Relaxed surfaces of Hf3B4Hg2 (P-3m1)

Miller indices refer to the conventional cell with roughly a = 3.2 Å, c = 14.3 Å. A slab's termination, or an adsorbate's site, needn't be the most stable one. Unless it was free, the lattice is the bulk crystal's, which may come from another functional.

A (0001) slab (4 B, 3 Hf and 2 Hg atoms), relaxed in r2SCAN:
9
Lattice="3.1782 0 0 -1.5891 2.7524 0 0 0 26.5873" pbc="T T F"
Hg 1.589 0.917 7.441
Hf 0 0 9.889
B 0 1.835 11.549
B 1.589 0.917 11.559
Hf 0 0 13.294
B 1.589 0.917 15.038
B 0 1.835 15.029
Hf 0 0 16.699
Hg 0 1.835 19.146

A (01-13) slab (20 B, 15 Hf and 10 Hg atoms), relaxed in r2SCAN:
45
Lattice="3.1782 0 0 -1.5891 16.3053 0 0 0 25.8914" pbc="T T F"
Hg 1.589 6.558 7.427
Hf 0 9.219 7.598
B 1.589 10.878 7.851
Hg -0.001 3.84 7.969
B 0 15.216 8.314
Hf 1.589 13.385 8.372
B 0 11.445 8.47
Hf 1.589 1.312 8.81
B 1.589 15.76 8.895
B 0 12.368 10.057
Hg 0 7.866 10.171
Hf 1.589 10.467 10.154
B 0 0.449 10.472
Hg 1.589 5.346 10.502
Hf 0 14.813 10.714
B 1.589 12.87 10.816
Hf 0 2.851 11.038
B 1.589 0.966 11.216
B 1.589 13.827 12.39
Hf 0 11.956 12.513
B 1.589 1.97 12.743
Hf 0 0 12.946
Hg 1.589 9.415 12.887
Hg 0 6.89 13.005
B 0 14.335 13.148
Hf 1.589 4.35 13.379
B 0 2.478 13.502
B 0 15.339 14.676
Hf 1.589 13.454 14.853
B 0 3.436 15.076
Hf 1.589 1.492 15.177
Hg 0 10.959 15.39
B 1.589 15.856 15.42
Hf 0 5.839 15.738
Hg 1.589 8.439 15.72
B 1.589 3.938 15.834
B 0 0.545 16.997
Hf 0 14.994 17.081
B 1.589 4.861 17.421
Hf 0 2.92 17.52
B 1.589 1.089 17.577
Hg 1.59 12.465 17.922
B 0 5.427 18.04
Hf 1.589 7.087 18.293
Hg 0 9.748 18.465

A (11-20) slab (28 B, 21 Hf and 14 Hg atoms), relaxed in r2SCAN:
63
Lattice="5.5048 0 0 0 14.06 0 0 0 24.5345" pbc="T T F"
Hg 1.796 5.659 7.273
Hg 3.709 8.401 7.273
Hf 0.019 3.137 7.421
Hf 5.486 10.923 7.421
Hf 0 0 7.526
B 1.856 1.693 7.59
B 3.653 1.726 7.579
B 1.852 12.334 7.579
B 3.649 12.367 7.59
Hg 4.61 5.762 8.734
Hg 0.895 8.298 8.734
Hf 2.743 3.384 9.025
Hf 2.762 10.676 9.025
Hf 2.752 0 9.081
B 0.915 1.723 9.125
B 4.588 1.711 9.121
B 0.917 12.349 9.121
B 4.59 12.337 9.125
Hg 1.819 5.845 10.592
Hg 3.686 8.214 10.592
Hf 0 0 10.708
B 1.831 1.756 10.691
B 3.671 1.768 10.691
Hf 0.003 3.403 10.661
Hf 5.502 10.657 10.661
B 1.834 12.292 10.691
B 3.674 12.304 10.691
Hf 2.752 0 12.267
B 0.919 1.77 12.267
B 4.578 1.762 12.267
Hf 2.752 3.432 12.267
Hg 4.611 5.81 12.267
Hg 0.894 8.25 12.267
Hf 2.753 10.628 12.267
B 0.927 12.298 12.267
B 4.586 12.29 12.267
Hf 0 0 13.826
B 1.831 1.756 13.844
B 3.671 1.768 13.844
B 1.834 12.292 13.844
B 3.674 12.304 13.844
Hf 0.003 3.403 13.874
Hg 1.819 5.845 13.942
Hg 3.686 8.214 13.942
Hf 5.502 10.657 13.874
B 0.915 1.723 15.41
B 4.588 1.711 15.413
B 0.917 12.349 15.413
B 4.59 12.337 15.41
Hf 2.752 0 15.453
Hf 2.743 3.384 15.51
Hf 2.762 10.676 15.51
Hg 4.61 5.762 15.8
Hg 0.895 8.298 15.8
B 1.856 1.693 16.944
B 3.649 12.367 16.944
Hf 0 0 17.008
B 3.653 1.726 16.956
B 1.852 12.334 16.956
Hf 0.019 3.137 17.113
Hf 5.486 10.923 17.113
Hg 1.796 5.659 17.261
Hg 3.709 8.401 17.261

A (11-21) slab (28 B, 21 Hf and 14 Hg atoms), relaxed in r2SCAN with the first 25 atoms held:
63
Lattice="5.5048 0 0 2.7524 14.1495 0 0 0 25.7755" pbc="T T F"
Hf 2.752 10.063 10.928
B 4.587 11.702 11.113
B 6.422 11.718 11.115
Hf 2.752 13.436 11.309
B 1.835 1.004 11.503
B 3.67 1.019 11.505
Hf 5.505 2.659 11.69
Hg 1.835 5.043 11.959
Hg 3.67 7.5 12.237
Hf 5.505 9.884 12.507
B 3.67 11.54 12.694
B 7.34 11.524 12.692
Hf 5.505 13.257 12.888
B 0.917 0.841 13.084
B 4.587 0.825 13.082
Hf 2.752 2.48 13.269
Hg 4.587 4.865 13.538
Hg 6.422 7.322 13.816
Hf 2.752 9.706 14.086
B 4.587 11.346 14.271
B 6.422 11.361 14.273
Hf 2.752 13.079 14.467
B 1.835 0.647 14.661
B 3.67 0.662 14.663
Hf 5.505 2.302 14.848
Hg 6.598 8.092 7.423
Hf 2.749 10.646 7.741
B 4.608 12.044 8.028
B 6.403 12.063 8.034
Hf 2.755 13.779 8.162
B 1.857 1.316 8.417
B 3.655 1.349 8.408
Hf 5.53 2.766 8.408
Hg 1.815 5.246 8.356
Hg 3.77 7.869 8.817
Hf 5.524 10.255 9.32
B 3.67 11.905 9.561
B 7.345 11.9 9.563
Hf 5.507 13.61 9.698
B 0.915 1.167 9.946
B 4.59 1.161 9.939
Hg 4.605 5.238 9.949
Hf 2.744 2.828 10.043
Hg 6.452 7.635 10.631
Hg 1.805 4.729 15.144
Hf 5.513 9.537 15.732
Hg 3.652 7.127 15.826
B 3.667 11.204 15.836
B 7.342 11.198 15.83
Hf 5.503 12.904 16.077
B 0.912 0.465 16.213
B 4.587 0.459 16.215
Hf 2.734 2.11 16.455
Hg 4.487 4.496 16.959
Hg 6.442 7.119 17.42
Hf 2.727 9.599 17.367
B 4.602 11.016 17.367
B 6.4 11.049 17.359
Hf 2.749 12.735 17.614
B 1.854 0.301 17.742
B 3.649 0.321 17.747
Hf 5.508 1.719 18.034
Hg 1.659 4.273 18.353

A (11-23) slab (28 B, 21 Hf and 14 Hg atoms), relaxed in r2SCAN with the first 27 atoms held:
63
Lattice="5.5048 0 0 2.7524 14.8462 0 0 0 26.2094" pbc="T T F"
B 7.34 10.643 11.04
B 3.67 10.658 11.045
Hf 5.505 1.173 11.185
Hg 6.422 6.298 11.244
Hf 5.505 12.295 11.6
Hg 1.835 3.446 11.955
Hf 2.752 8.57 12.015
B 3.67 13.947 12.16
B 7.34 13.932 12.155
B 4.587 10.133 12.545
B 6.422 10.148 12.55
Hf 2.752 0.663 12.69
Hg 3.67 5.787 12.749
Hf 2.752 11.785 13.105
Hg 4.587 2.935 13.46
Hf 5.505 8.06 13.52
B 4.587 13.422 13.66
B 6.422 13.436 13.665
B 1.835 9.622 14.05
B 3.67 9.637 14.055
Hf 5.505 0.153 14.195
Hg 6.422 5.277 14.254
Hf 5.505 11.274 14.61
Hg 1.835 2.425 14.965
Hf 2.752 7.55 15.025
B 3.67 12.926 15.17
B 7.34 12.911 15.165
Hf 5.531 10.358 7.555
Hg 6.547 7.41 8.133
B 3.657 11.654 8.1
B 7.361 11.652 8.104
Hf 5.506 13.338 8.608
Hg 1.953 4.433 8.693
Hf 2.773 9.637 9.012
B 0.892 0.105 9.232
B 4.604 0.09 9.233
Hg 3.807 6.833 9.445
Hf 2.739 1.535 9.529
B 4.593 11.193 9.572
B 6.425 11.198 9.577
Hg 4.717 3.907 9.977
Hf 2.753 12.827 10.062
Hf 5.501 9.09 10.493
B 4.588 14.432 10.673
B 6.416 14.45 10.677
B 4.594 9.119 15.532
B 6.422 9.137 15.536
Hf 5.508 14.48 15.717
Hf 2.752 10.742 16.147
Hg 3.54 4.815 16.232
B 4.584 12.371 16.632
B 6.416 12.377 16.638
Hf 5.518 7.188 16.681
Hg 4.45 1.89 16.764
B 1.86 8.618 16.977
B 3.653 8.633 16.977
Hf 2.731 13.932 17.197
Hg 0.799 4.29 17.516
Hf 5.504 10.231 17.601
Hg 1.71 1.313 18.076
B 3.648 11.917 18.106
B 7.353 11.916 18.109
Hf 5.478 13.211 18.655

A (11-24) slab (32 B, 24 Hf and 16 Hg atoms), relaxed in r2SCAN with the first 30 atoms held:
72
Lattice="5.5048 0 0 0 15.43 0 0 0 27.9324" pbc="T T F"
Hf 2.752 15.25 11.744
Hf 2.752 7.755 11.844
Hf 0 11.502 11.794
Hg 3.67 4.914 12.303
B 0.917 9.273 12.53
B 4.587 9.258 12.524
B 1.835 13.077 12.506
B 3.67 13.092 12.513
Hg 4.587 2.006 12.733
Hf 2.752 10.848 13.242
Hf 0 14.595 13.192
Hf 0 7.1 13.292
Hg 0.917 4.259 13.751
B 1.835 8.604 13.972
B 3.67 8.618 13.978
B 0.917 12.437 13.961
B 4.587 12.423 13.954
Hg 1.835 1.352 14.181
Hf 2.752 13.941 14.64
Hf 2.752 6.446 14.74
Hf 0 10.193 14.69
Hg 3.67 3.605 15.199
B 4.587 7.949 15.42
B 0.917 7.963 15.426
B 1.835 11.768 15.402
B 3.67 11.782 15.409
Hg 4.587 0.697 15.629
Hf 2.752 9.538 16.138
Hf 0 13.286 16.088
Hf 0 5.791 16.188
Hf 0.016 10.019 7.57
Hg 0.909 7.155 7.808
B 1.861 11.215 8.267
B 3.652 11.224 8.26
Hf 0.002 12.844 8.924
Hf 2.782 9.12 8.959
Hg 3.772 6.204 9.253
Hg 4.653 3.252 9.465
B 0.921 10.608 9.68
B 4.594 10.612 9.677
B 1.852 14.361 9.696
B 3.644 14.376 9.694
Hf 5.49 0.344 10.123
Hf 2.752 12.187 10.327
Hf 5.49 8.417 10.379
Hg 1.059 5.572 10.674
Hg 1.932 2.654 10.818
B 1.834 9.917 11.088
B 3.672 9.928 11.091
B 0.912 13.743 11.09
B 4.588 13.725 11.082
B 1.84 7.297 16.843
B 0.919 11.124 16.845
B 4.585 11.112 16.841
B 3.669 7.316 16.851
Hg 0.821 2.957 17.115
Hg 1.693 0.039 17.258
Hf 0 8.854 17.605
Hf 2.767 12.624 17.554
Hf 2.767 5.267 17.809
B 0.9 6.68 18.236
B 4.613 6.665 18.238
B 1.831 10.433 18.253
B 3.663 10.429 18.256
Hg 3.604 2.358 18.467
Hg 4.485 14.837 18.679
Hf 2.75 8.197 19.008
Hf 5.476 11.921 18.974
B 0.891 9.826 19.666
B 4.605 9.817 19.673
Hg 1.843 13.886 20.124
Hf 2.736 11.022 20.363

A (11-24) slab (48 B, 36 Hf and 24 Hg atoms), relaxed in r2SCAN with the first 30 atoms held:
108
Lattice="5.5048 0 0 0 15.43 0 0 0 33.7243" pbc="T T F"
Hf 2.752 13.941 14.64
Hf 2.752 6.446 14.74
Hf 0 10.193 14.69
Hg 3.67 3.605 15.199
B 4.587 7.949 15.42
B 0.917 7.963 15.426
B 1.835 11.768 15.402
B 3.67 11.782 15.409
Hg 4.587 0.697 15.629
Hf 2.752 9.538 16.138
Hf 0 13.286 16.088
Hf 0 5.791 16.188
Hg 0.917 2.95 16.647
B 1.835 7.295 16.868
B 3.67 7.309 16.874
B 0.917 11.128 16.857
B 4.587 11.114 16.85
Hg 1.835 0.042 17.077
Hf 2.752 12.631 17.536
Hf 2.752 5.136 17.636
Hf 0 8.884 17.586
Hg 3.67 2.295 18.095
B 4.587 6.64 18.316
B 0.917 6.654 18.322
B 1.835 10.459 18.298
B 3.67 10.473 18.305
Hg 4.587 14.818 18.525
Hf 2.752 8.229 19.034
Hf 0 11.977 18.984
Hf 0 4.482 19.084
Hf 0.016 9.962 7.591
Hg 0.93 7.094 7.831
B 1.862 11.157 8.282
B 3.654 11.167 8.275
Hf 0.004 12.784 8.915
Hf 2.785 9.076 8.986
Hg 4.711 3.203 9.229
Hg 3.779 6.166 9.215
B 3.654 14.314 9.65
B 0.923 10.567 9.703
B 4.596 10.574 9.7
B 1.851 14.296 9.652
Hf 5.499 0.292 10.026
Hf 2.754 12.146 10.339
Hf 5.49 8.38 10.399
Hg 1.981 2.626 10.623
Hg 1.071 5.539 10.684
B 1.835 9.886 11.11
B 3.673 9.898 11.114
B 0.911 13.718 11.073
B 4.59 13.703 11.066
Hf 2.746 15.255 11.639
Hf 0.002 11.486 11.834
Hf 2.756 7.711 11.86
Hg 3.743 4.866 12.215
Hg 4.693 2.041 12.426
B 0.922 9.242 12.542
B 4.587 9.236 12.541
B 1.832 13.085 12.515
B 3.669 13.1 12.519
Hf 0.002 14.604 13.171
Hf 0.001 7.071 13.292
Hf 2.752 10.839 13.264
Hg 0.931 4.238 13.667
Hg 1.874 1.42 14.041
B 1.834 8.595 13.976
B 3.673 8.603 13.981
B 0.918 12.445 13.966
B 4.584 12.435 13.962
Hg 0.879 1.572 19.683
B 0.918 9.827 19.748
B 4.584 9.819 19.743
B 1.835 5.977 19.758
B 3.673 5.988 19.762
Hg 1.821 14.184 20.057
Hf 2.751 11.351 20.432
Hf 0 7.584 20.46
Hf 2.75 3.818 20.553
B 0.921 5.338 21.209
B 4.588 5.323 21.206
B 1.831 9.18 21.183
B 3.67 9.186 21.183
Hg 3.564 0.951 21.298
Hg 4.514 13.557 21.509
Hf 2.751 6.937 21.891
Hf 5.501 10.711 21.864
Hf 0.006 3.167 22.085
B 0.917 8.537 22.615
B 4.584 8.525 22.61
B 1.842 4.705 22.651
B 3.667 4.72 22.658
Hg 1.681 12.884 23.04
Hg 0.771 0.367 23.102
Hf 2.767 10.043 23.325
Hf 5.503 6.276 23.385
Hf 2.758 2.701 23.698
B 3.661 7.849 24.024
B 1.829 7.855 24.021
B 0.901 4.126 24.072
B 4.603 4.108 24.074
Hg 4.478 12.257 24.509
Hg 3.547 15.219 24.495
Hf 5.472 9.346 24.739
Hf 2.748 5.638 24.809
B 0.891 7.265 25.443
B 4.603 7.256 25.449
Hg 1.823 11.329 25.893
Hf 2.737 8.461 26.133

A (11-22) slab (28 B, 21 Hf and 14 Hg atoms), relaxed in r2SCAN:
63
Lattice="5.5048 0 0 0 14.4147 0 0 0 25.7966" pbc="T T F"
Hf 0.036 10.721 7.506
Hg 5.049 5.223 7.694
B 3.655 12.044 7.95
B 1.861 12.047 7.952
Hg 0.936 7.901 8.209
Hf 0.007 13.75 8.284
B 1.864 0.972 8.727
B 3.661 0.992 8.725
Hf 0.018 2.426 8.84
Hf 2.766 10.119 9.035
Hg 2.157 4.896 9.107
B 0.923 11.729 9.462
B 4.596 11.719 9.455
Hg 3.682 7.387 9.753
Hf 2.76 13.394 9.793
B 4.594 0.644 10.224
B 0.918 0.658 10.227
Hf 2.752 2.286 10.506
Hf 5.499 9.715 10.554
Hg 4.769 4.603 10.903
B 1.835 11.314 10.972
B 3.676 11.323 10.974
Hf 0.003 13.027 11.384
Hg 0.881 6.992 11.516
B 1.835 0.318 11.761
B 3.674 0.33 11.763
Hf 0.012 1.926 12.115
Hf 2.748 9.319 12.115
B 0.924 10.946 12.501
B 4.583 10.94 12.499
Hg 1.881 4.294 12.657
Hf 2.752 12.663 12.898
Hg 3.624 6.617 13.139
B 0.921 14.386 13.298
B 4.58 14.38 13.295
Hf 2.757 1.592 13.681
Hf 5.493 8.985 13.682
B 1.831 10.581 14.034
B 3.67 10.593 14.036
Hg 4.624 3.919 14.281
Hf 5.502 12.298 14.413
B 1.829 14.003 14.823
B 3.669 14.012 14.825
Hg 0.736 6.308 14.893
Hf 0.006 1.196 15.243
Hf 2.752 8.625 15.291
B 0.91 10.267 15.573
B 4.586 10.253 15.569
Hg 1.823 3.524 16.043
Hf 2.745 11.931 16.003
B 0.909 13.607 16.342
B 4.582 13.597 16.335
Hg 3.348 6.015 16.69
Hf 2.739 0.792 16.761
Hf 5.487 8.485 16.957
B 1.844 9.919 17.072
B 3.641 9.939 17.069
Hf 5.498 11.576 17.513
Hg 4.569 3.01 17.587
B 1.85 13.282 17.847
B 3.644 13.278 17.844
Hg 0.455 5.688 18.103
Hf 5.469 0.19 18.291

A (11-22) slab (28 B, 21 Hf and 14 Hg atoms), relaxed in r2SCAN with the first 25 atoms held:
63
Lattice="5.5048 0 0 0 14.4147 0 0 0 26.3256" pbc="T T F"
Hg 4.587 4.6 11.076
Hf 0 13.013 11.348
Hg 0.917 7.012 11.621
B 1.835 0.285 11.729
B 3.67 0.3 11.733
Hf 0 1.909 12.097
Hf 2.752 9.352 12.15
B 0.917 10.977 12.517
B 4.587 10.962 12.514
Hg 1.835 4.25 12.626
Hf 2.752 12.663 12.898
Hg 3.67 6.661 13.171
B 4.587 14.349 13.279
B 0.917 14.364 13.283
Hf 2.752 1.559 13.647
Hf 0 9.002 13.7
B 1.835 10.611 14.064
B 3.67 10.626 14.067
Hg 4.587 3.899 14.176
Hf 0 12.313 14.448
Hg 0.917 6.311 14.721
B 1.835 13.999 14.829
B 3.67 14.014 14.833
Hf 0 1.208 15.197
Hf 2.752 8.652 15.25
Hf 0.037 10.638 7.536
B 1.861 11.985 7.945
B 3.657 11.982 7.942
Hf 0.005 13.71 8.264
Hg 0.995 7.794 8.386
B 1.85 0.944 8.7
B 3.655 0.983 8.696
Hf 0.03 2.401 8.881
Hg 1.737 4.925 9.148
Hf 2.77 10.072 9.067
B 0.924 11.696 9.46
B 4.596 11.685 9.452
Hg 3.735 7.304 9.817
Hf 2.759 13.368 9.765
B 0.913 0.623 10.204
B 4.588 0.617 10.196
Hf 2.737 2.265 10.478
Hf 5.498 9.697 10.594
B 1.835 11.312 10.98
B 3.676 11.319 10.98
B 0.917 10.286 15.595
B 4.592 10.269 15.591
Hg 1.789 3.567 15.748
Hf 2.753 11.944 16.025
B 0.909 13.632 16.351
B 4.587 13.624 16.352
Hg 3.543 6.033 16.717
Hf 2.728 0.822 16.779
Hf 0.002 8.475 16.935
B 1.857 9.916 17.082
B 3.649 9.935 17.078
Hg 4.434 3.133 17.513
Hf 5.504 11.589 17.534
B 1.852 13.291 17.848
B 3.649 13.309 17.858
Hg 0.749 5.678 18.06
Hf 0.001 0.244 18.306
Hg 1.617 2.743 18.89

A (10-12) slab (20 B, 15 Hf and 10 Hg atoms), relaxed in r2SCAN:
45
Lattice="3.1782 0 0 0 15.0992 0 0 0 27.9028" pbc="T T F"
Hf 0 2.944 7.501
B 1.589 1.354 7.974
Hg 1.589 8.191 8.327
B 0 0.952 8.704
Hg 1.589 5.19 8.659
Hf 1.589 14.14 8.942
B 0 12.355 9.206
B 1.589 11.93 9.881
Hf 0 10.073 10.05
Hf 1.589 2.235 10.162
B 0 0.324 10.404
Hg 0 6.987 10.804
B 1.589 15.096 11.252
Hf 0 13.156 11.5
B 1.589 11.187 11.586
Hg 0 4.138 11.742
B 0 10.825 12.407
Hf 1.589 8.93 12.591
Hf 0 1.194 12.741
B 1.589 14.423 12.965
Hg 1.589 6.007 13.472
B 0 14.079 13.809
Hf 1.589 12.089 13.951
B 0 10.099 14.094
Hg 1.589 3.072 14.431
B 1.589 9.755 14.938
Hf 0 7.885 15.162
Hf 1.589 0.149 15.312
B 0 13.353 15.495
Hg 0 4.94 16.161
B 1.589 12.99 16.317
Hf 0 11.022 16.402
B 1.589 9.082 16.651
Hg 0 2.092 17.099
B 0 8.754 17.499
Hf 1.589 6.843 17.741
Hf 0 14.105 17.852
B 1.589 12.248 18.021
B 0 11.823 18.697
Hf 1.589 10.038 18.961
Hg 1.589 3.889 19.244
B 0 8.126 19.198
Hg 1.589 0.887 19.575
B 1.589 7.724 19.929
Hf 0 6.134 20.401

A (11-26) slab (32 B, 24 Hf and 16 Hg atoms), relaxed in r2SCAN with the first 32 atoms held:
72
Lattice="5.5048 0 0 0 16.9879 0 0 0 28.0794" pbc="T T F"
B 0.917 12.188 11.731
B 4.587 12.175 11.722
Hf 0 9.853 12.067
B 0.917 7.53 12.412
B 4.587 7.517 12.403
Hf 2.752 13.554 12.657
Hg 1.835 16.432 12.688
Hg 0.917 2.382 12.761
Hf 0 5.26 12.792
B 1.835 11.284 13.037
B 3.67 11.296 13.046
Hf 2.752 8.961 13.382
B 1.835 6.626 13.718
B 3.67 6.639 13.727
Hf 0 12.662 13.972
Hg 4.587 15.54 14.003
Hg 3.67 1.49 14.076
Hf 2.752 4.368 14.108
B 0.917 10.405 14.361
B 4.587 10.392 14.352
Hf 0 8.069 14.697
B 0.917 5.747 15.042
B 4.587 5.734 15.034
Hf 2.752 11.77 15.287
Hg 1.835 14.648 15.319
Hg 0.917 0.598 15.391
Hf 0 3.476 15.423
B 1.835 9.5 15.667
B 3.67 9.513 15.676
Hf 2.752 7.177 16.012
B 1.835 4.842 16.349
B 3.67 4.855 16.358
Hg 0.874 6.208 7.458
Hf 0.017 9.111 7.652
B 1.858 10.18 8.547
B 3.651 10.183 8.536
Hg 3.717 5.109 8.744
Hf 2.778 8.005 8.865
Hf 0.001 11.663 9.461
B 0.92 9.337 9.835
B 4.595 9.341 9.832
Hg 0.986 4.193 10.057
Hf 5.484 7.067 10.141
B 1.863 13.041 10.48
B 3.643 13.044 10.477
Hf 2.753 10.78 10.74
Hg 4.654 0.285 10.986
B 1.834 8.41 11.104
B 3.669 8.419 11.108
Hf 5.497 14.351 11.124
Hg 3.716 3.203 11.315
Hf 2.747 6.122 11.47
Hf 0.005 10.908 16.609
Hg 4.541 13.828 16.765
Hf 2.76 2.679 16.956
B 0.918 8.62 16.975
B 4.588 8.611 16.971
Hg 3.603 16.746 17.093
Hf 5.504 6.251 17.339
B 0.89 3.99 17.599
B 4.614 3.986 17.602
Hf 2.773 9.963 17.938
Hg 1.766 12.837 18.023
B 1.833 7.693 18.244
B 3.663 7.689 18.247
Hf 2.751 5.368 18.619
Hf 5.479 9.025 19.214
Hg 4.54 11.922 19.336
B 4.606 6.847 19.543
B 0.894 6.85 19.532
Hf 2.735 7.919 20.427
Hg 1.878 10.822 20.621

A (11-25) slab (32 B, 24 Hf and 16 Hg atoms), relaxed in r2SCAN with the first 32 atoms held:
72
Lattice="5.5048 0 0 2.7524 16.1497 0 0 0 28.024" pbc="T T F"
Hf 2.752 6.94 11.65
Hg 3.67 4.069 11.853
Hf 5.505 10.677 11.937
Hg 4.587 1.135 12.02
Hf 2.752 14.414 12.223
B 4.587 8.377 12.462
B 6.422 8.39 12.47
B 3.67 12.196 12.795
B 7.34 12.182 12.787
Hf 5.505 6.158 13.034
Hg 0.917 3.288 13.237
Hf 2.752 9.895 13.32
Hg 1.835 0.353 13.404
Hf 5.505 13.632 13.607
B 1.835 7.595 13.846
B 3.67 7.609 13.853
B 4.587 11.4 14.171
B 6.422 11.414 14.178
Hf 2.752 5.377 14.417
Hg 3.67 2.506 14.62
Hf 5.505 9.113 14.704
Hg 7.34 15.721 14.787
Hf 2.752 12.85 14.99
B 4.587 6.813 15.229
B 6.422 6.827 15.237
B 1.835 10.618 15.554
B 3.67 10.632 15.562
Hf 5.505 4.595 15.801
Hg 0.917 1.724 16.004
Hf 2.752 8.332 16.087
Hg 4.587 14.939 16.171
Hf 5.505 12.068 16.374
Hg 6.41 6.656 7.648
Hf 5.526 9.578 7.6
B 1.861 10.718 8.4
B 3.654 10.721 8.392
Hf 2.779 8.577 8.899
Hg 3.735 5.689 8.997
Hf 5.51 12.272 9.199
B 4.596 9.985 9.75
B 6.426 9.983 9.754
B 3.65 13.73 10.103
B 7.364 13.72 10.107
Hf 5.492 7.737 10.246
Hg 1.922 1.839 10.257
Hg 0.981 4.819 10.338
Hf 2.755 11.494 10.539
Hf 5.503 15.082 10.644
B 1.835 9.167 11.095
B 3.673 9.176 11.098
B 4.592 12.955 11.424
B 6.418 12.972 11.435
B 1.839 6.037 16.589
B 3.666 6.054 16.6
B 4.584 9.833 16.926
B 6.422 9.842 16.929
Hf 2.754 3.926 17.38
Hf 5.502 7.515 17.485
Hg 7.277 14.19 17.686
Hg 3.583 1.02 17.767
Hf 2.765 11.272 17.778
B 4.607 5.279 17.921
B 6.398 5.288 17.917
B 1.831 9.026 18.27
B 3.661 9.024 18.274
Hf 2.747 6.736 18.825
Hg 4.522 13.319 19.027
Hf 5.478 10.431 19.125
B 4.603 8.287 19.632
B 6.396 8.291 19.624
Hf 2.732 9.431 20.424
Hg 7.352 12.353 20.376
